Relaxed structures from a DFT study of SiI adsorbed on Si-terminated Mo3Si(110)

They can include metastable forms and reference structures, such as a clean host or a free molecule. Learned potentials proposed many of the starting structures, and made any amorphous part.

A slab (IMo48Si25), relaxed in rev-vdW-DF2 with the first 32 atoms held:
74
Lattice="11.9807 0 0 -3.9936 11.2955 0 0 0 22.5" pbc="T T F"
Si 5.99 0 6
Si 9.984 1.412 6
Si 1.997 2.824 6
Si 5.99 4.236 6
Si -1.997 5.648 6
Si 1.997 7.06 6
Si 5.99 8.472 6
Si -1.997 9.884 6
Mo 0.499 0.706 6.865
Mo 3.494 0.706 6.865
Mo -0.499 3.53 6.865
Mo 8.486 3.53 6.865
Mo 4.493 6.354 6.865
Mo 7.488 6.354 6.865
Mo 0.499 9.178 6.865
Mo 3.494 9.178 6.865
Mo 7.987 0.706 7.729
Mo 5.99 2.118 7.729
Mo 3.994 3.53 7.729
Mo 1.997 4.942 7.729
Mo 0 6.354 7.729
Mo -1.997 7.766 7.729
Mo 7.987 9.178 7.729
Mo 5.99 10.589 7.729
Mo 1.498 2.118 8.594
Mo 10.483 2.118 8.594
Mo 6.489 4.942 8.594
Mo 9.485 4.942 8.594
Mo 2.496 7.766 8.594
Mo 5.491 7.766 8.594
Mo -1.498 10.589 8.594
Mo 1.498 10.589 8.594
Si 0.007 0.01 9.428
Si 3.99 1.396 9.441
Si 7.995 2.842 9.437
Si -0.014 4.227 9.441
Si 7.986 7.047 9.431
Si 0.014 8.485 9.437
Si 3.982 9.877 9.431
Si 4.011 5.672 9.458
Mo 9.418 0.634 10.317
Mo 6.551 0.795 10.316
Mo 5.421 3.462 10.332
Mo 2.533 3.583 10.273
Mo 1.456 6.265 10.332
Mo -1.434 6.441 10.316
Mo -2.542 9.091 10.318
Mo 6.55 9.263 10.336
Mo 1.988 0.694 11.159
Mo -0.008 2.106 11.159
Mo 9.99 3.529 11.166
Mo 8.004 4.942 11.162
Mo 6.027 6.372 11.156
Mo 3.999 7.806 11.157
Mo 1.992 9.194 11.162
Mo -0.002 10.595 11.166
Mo 4.432 2.043 12.089
Mo 7.535 2.183 12.114
Mo 0.449 4.86 12.089
Mo 3.536 5.001 12.074
Mo 8.47 7.713 12.104
Mo -0.454 7.832 12.114
Mo 4.448 10.557 12.104
Mo 7.555 10.684 12.095
Si 6.033 0.076 12.692
Si 9.937 1.354 12.698
Si 2.033 2.875 12.669
Si 5.951 4.163 12.711
Si -1.939 5.713 12.692
Si 1.94 6.998 12.711
Si 6.071 8.586 12.72
Si -2.035 9.82 12.698
Si 4.682 6.612 13.467
I 5.081 7.17 15.878

A slab (IMo48Si25), relaxed in rev-vdW-DF2 with the first 32 atoms held:
74
Lattice="11.9807 0 0 -3.9936 11.2955 0 0 0 22.5" pbc="T T F"
Si 5.99 0 6
Si 9.984 1.412 6
Si 1.997 2.824 6
Si 5.99 4.236 6
Si -1.997 5.648 6
Si 1.997 7.06 6
Si 5.99 8.472 6
Si -1.997 9.884 6
Mo 0.499 0.706 6.865
Mo 3.494 0.706 6.865
Mo -0.499 3.53 6.865
Mo 8.486 3.53 6.865
Mo 4.493 6.354 6.865
Mo 7.488 6.354 6.865
Mo 0.499 9.178 6.865
Mo 3.494 9.178 6.865
Mo 7.987 0.706 7.729
Mo 5.99 2.118 7.729
Mo 3.994 3.53 7.729
Mo 1.997 4.942 7.729
Mo 0 6.354 7.729
Mo -1.997 7.766 7.729
Mo 7.987 9.178 7.729
Mo 5.99 10.589 7.729
Mo 1.498 2.118 8.594
Mo 10.483 2.118 8.594
Mo 6.489 4.942 8.594
Mo 9.485 4.942 8.594
Mo 2.496 7.766 8.594
Mo 5.491 7.766 8.594
Mo -1.498 10.589 8.594
Mo 1.498 10.589 8.594
Si 0.004 0.013 9.439
Si 3.99 1.399 9.439
Si 7.997 2.828 9.425
Si -0.008 4.222 9.434
Si 4.006 5.658 9.438
Si 7.975 7.05 9.438
Si 0.008 8.485 9.434
Si 3.984 9.879 9.425
Mo 9.426 0.626 10.334
Mo 6.549 0.785 10.334
Mo 5.444 3.44 10.323
Mo 2.56 3.613 10.317
Mo 1.437 6.264 10.317
Mo -1.436 6.443 10.317
Mo -2.56 9.094 10.317
Mo 6.537 9.267 10.323
Mo 9.985 3.533 11.145
Mo 1.997 9.174 11.145
Mo 1.997 0.706 11.161
Mo 0.011 2.129 11.152
Mo 7.991 4.955 11.162
Mo 5.991 6.354 11.159
Mo 3.99 7.753 11.162
Mo -0.01 10.579 11.152
Mo 4.436 2.05 12.104
Mo 7.589 2.27 12.129
Mo 0.455 4.881 12.11
Mo 3.547 5.001 12.11
Mo 8.435 7.706 12.11
Mo -0.454 7.826 12.11
Mo 4.393 10.437 12.13
Mo 7.546 10.657 12.104
Si 5.988 0.053 12.705
Si 9.987 1.358 12.705
Si 2.045 2.891 12.689
Si 5.945 4.18 12.709
Si -1.949 5.712 12.685
Si 1.95 6.995 12.685
Si 6.037 8.527 12.709
Si -2.044 9.816 12.689
Si 7.988 0.706 14.041
I 7.991 0.713 16.502

A slab (IMo48Si25), relaxed in rev-vdW-DF2 with the first 32 atoms held:
74
Lattice="11.9807 0 0 -3.9936 11.2955 0 0 0 22.5" pbc="T T F"
Si 5.99 0 6
Si 9.984 1.412 6
Si 1.997 2.824 6
Si 5.99 4.236 6
Si -1.997 5.648 6
Si 1.997 7.06 6
Si 5.99 8.472 6
Si -1.997 9.884 6
Mo 0.499 0.706 6.865
Mo 3.494 0.706 6.865
Mo -0.499 3.53 6.865
Mo 8.486 3.53 6.865
Mo 4.493 6.354 6.865
Mo 7.488 6.354 6.865
Mo 0.499 9.178 6.865
Mo 3.494 9.178 6.865
Mo 7.987 0.706 7.729
Mo 5.99 2.118 7.729
Mo 3.994 3.53 7.729
Mo 1.997 4.942 7.729
Mo 0 6.354 7.729
Mo -1.997 7.766 7.729
Mo 7.987 9.178 7.729
Mo 5.99 10.589 7.729
Mo 1.498 2.118 8.594
Mo 10.483 2.118 8.594
Mo 6.489 4.942 8.594
Mo 9.485 4.942 8.594
Mo 2.496 7.766 8.594
Mo 5.491 7.766 8.594
Mo -1.498 10.589 8.594
Mo 1.498 10.589 8.594
Si 0.008 0.013 9.434
Si 3.984 1.407 9.425
Si 7.991 2.837 9.439
Si -0.004 4.223 9.439
Si 4.003 5.652 9.425
Si 7.979 7.046 9.434
Si 0.012 8.482 9.438
Si 3.982 9.874 9.438
Mo 9.421 0.622 10.317
Mo 6.537 0.795 10.323
Mo 5.433 3.451 10.334
Mo 2.555 3.61 10.334
Mo 1.45 6.264 10.323
Mo -1.434 6.437 10.317
Mo -2.557 9.088 10.317
Mo 6.55 9.267 10.317
Mo 1.996 0.702 11.145
Mo 5.99 6.357 11.145
Mo -0.011 2.107 11.152
Mo 9.984 3.53 11.161
Mo 7.998 4.952 11.152
Mo 3.997 7.779 11.162
Mo 1.997 9.178 11.159
Mo -0.003 10.576 11.162
Mo 4.391 1.966 12.128
Mo 7.546 2.186 12.104
Mo 0.441 4.873 12.104
Mo 3.595 5.095 12.13
Mo 8.442 7.705 12.11
Mo -0.447 7.824 12.11
Mo 4.44 10.53 12.109
Mo 7.532 10.65 12.11
Si 6.035 0.056 12.709
Si 9.936 1.344 12.689
Si 1.994 2.878 12.704
Si 5.993 4.182 12.705
Si -1.949 5.715 12.689
Si 1.951 7.004 12.709
Si 6.038 8.537 12.685
Si -2.044 9.818 12.685
Si 3.993 3.53 14.041
I 3.994 3.526 16.502

A slab (IMo48Si25), relaxed in rev-vdW-DF2 with the first 32 atoms held:
74
Lattice="11.9807 0 0 -3.9936 11.2955 0 0 0 22.5" pbc="T T F"
Si 5.99 0 6
Si 9.984 1.412 6
Si 1.997 2.824 6
Si 5.99 4.236 6
Si -1.997 5.648 6
Si 1.997 7.06 6
Si 5.99 8.472 6
Si -1.997 9.884 6
Mo 0.499 0.706 6.865
Mo 3.494 0.706 6.865
Mo -0.499 3.53 6.865
Mo 8.486 3.53 6.865
Mo 4.493 6.354 6.865
Mo 7.488 6.354 6.865
Mo 0.499 9.178 6.865
Mo 3.494 9.178 6.865
Mo 7.987 0.706 7.729
Mo 5.99 2.118 7.729
Mo 3.994 3.53 7.729
Mo 1.997 4.942 7.729
Mo 0 6.354 7.729
Mo -1.997 7.766 7.729
Mo 7.987 9.178 7.729
Mo 5.99 10.589 7.729
Mo 1.498 2.118 8.594
Mo 10.483 2.118 8.594
Mo 6.489 4.942 8.594
Mo 9.485 4.942 8.594
Mo 2.496 7.766 8.594
Mo 5.491 7.766 8.594
Mo -1.498 10.589 8.594
Mo 1.498 10.589 8.594
Si 0.015 0.015 9.435
Si 3.985 1.404 9.433
Si 8.002 2.834 9.44
Si -0.011 4.223 9.44
Si 4.003 5.658 9.428
Si 0.003 8.489 9.442
Si 3.986 9.873 9.435
Si 7.991 7.071 9.463
Mo 9.438 0.617 10.313
Mo 6.55 0.794 10.316
Mo 5.434 3.448 10.321
Mo 2.557 3.615 10.318
Mo 1.438 6.265 10.313
Mo -1.459 6.442 10.308
Mo 6.552 9.248 10.298
Mo -2.56 9.12 10.357
Mo 3.991 7.756 11.149
Mo 0.024 10.615 11.148
Mo 2.007 0.714 11.154
Mo 0.006 2.12 11.166
Mo 9.984 3.53 11.165
Mo 7.986 4.938 11.163
Mo 5.993 6.35 11.156
Mo 2.004 9.18 11.153
Mo 4.449 2.054 12.105
Mo 7.535 2.18 12.113
Mo 0.464 4.883 12.113
Mo 3.543 5.003 12.101
Mo -0.425 7.823 12.065
Mo 4.439 10.524 12.088
Mo 8.388 7.653 12.217
Mo 7.538 10.655 12.163
Si 6.043 0.068 12.691
Si 9.942 1.346 12.688
Si 2.042 2.886 12.69
Si 5.951 4.176 12.692
Si -1.927 5.715 12.677
Si 1.961 6.996 12.684
Si 6 8.554 12.657
Si -1.907 9.827 12.733
Si 8.407 9.915 14.379
I 8.076 7.392 15.124

A slab (IMo48Si25), relaxed in rev-vdW-DF2 with the first 32 atoms held:
74
Lattice="11.9807 0 0 -3.9936 11.2955 0 0 0 22.5" pbc="T T F"
Si 5.99 0 6
Si 9.984 1.412 6
Si 1.997 2.824 6
Si 5.99 4.236 6
Si -1.997 5.648 6
Si 1.997 7.06 6
Si 5.99 8.472 6
Si -1.997 9.884 6
Mo 0.499 0.706 6.865
Mo 3.494 0.706 6.865
Mo -0.499 3.53 6.865
Mo 8.486 3.53 6.865
Mo 4.493 6.354 6.865
Mo 7.488 6.354 6.865
Mo 0.499 9.178 6.865
Mo 3.494 9.178 6.865
Mo 7.987 0.706 7.729
Mo 5.99 2.118 7.729
Mo 3.994 3.53 7.729
Mo 1.997 4.942 7.729
Mo 0 6.354 7.729
Mo -1.997 7.766 7.729
Mo 7.987 9.178 7.729
Mo 5.99 10.589 7.729
Mo 1.498 2.118 8.594
Mo 10.483 2.118 8.594
Mo 6.489 4.942 8.594
Mo 9.485 4.942 8.594
Mo 2.496 7.766 8.594
Mo 5.491 7.766 8.594
Mo -1.498 10.589 8.594
Mo 1.498 10.589 8.594
Si 3.988 1.395 9.44
Si 7.995 2.835 9.435
Si -0.006 4.223 9.429
Si 3.998 5.658 9.433
Si 7.971 7.051 9.442
Si 0.008 8.486 9.44
Si 3.984 9.864 9.434
Si 7.978 11.288 9.462
Mo 9.44 0.623 10.296
Mo 6.558 0.78 10.313
Mo 5.428 3.443 10.316
Mo 2.555 3.611 10.32
Mo 1.438 6.267 10.318
Mo -1.434 6.44 10.313
Mo -2.567 9.113 10.309
Mo 6.522 9.257 10.357
Mo 9.993 3.534 11.148
Mo 5.975 6.322 11.149
Mo 2 0.708 11.164
Mo 0.005 2.116 11.156
Mo 7.988 4.934 11.153
Mo 3.99 7.754 11.154
Mo 1.997 9.171 11.165
Mo 0.001 10.589 11.165
Mo 4.45 2.052 12.112
Mo 7.533 2.19 12.088
Mo 0.458 4.875 12.101
Mo 3.541 5.004 12.105
Mo 8.458 7.675 12.066
Mo -0.455 7.819 12.113
Mo 4.448 10.521 12.162
Mo 7.562 10.721 12.216
Si 6.039 0.06 12.686
Si 9.911 1.373 12.655
Si 2.042 2.881 12.691
Si 5.944 4.162 12.691
Si -1.948 5.701 12.684
Si 1.954 6.996 12.69
Si 6.076 8.405 12.733
Si -2.037 9.796 12.677
Si 5.433 9.948 14.38
I 7.695 11.114 15.122
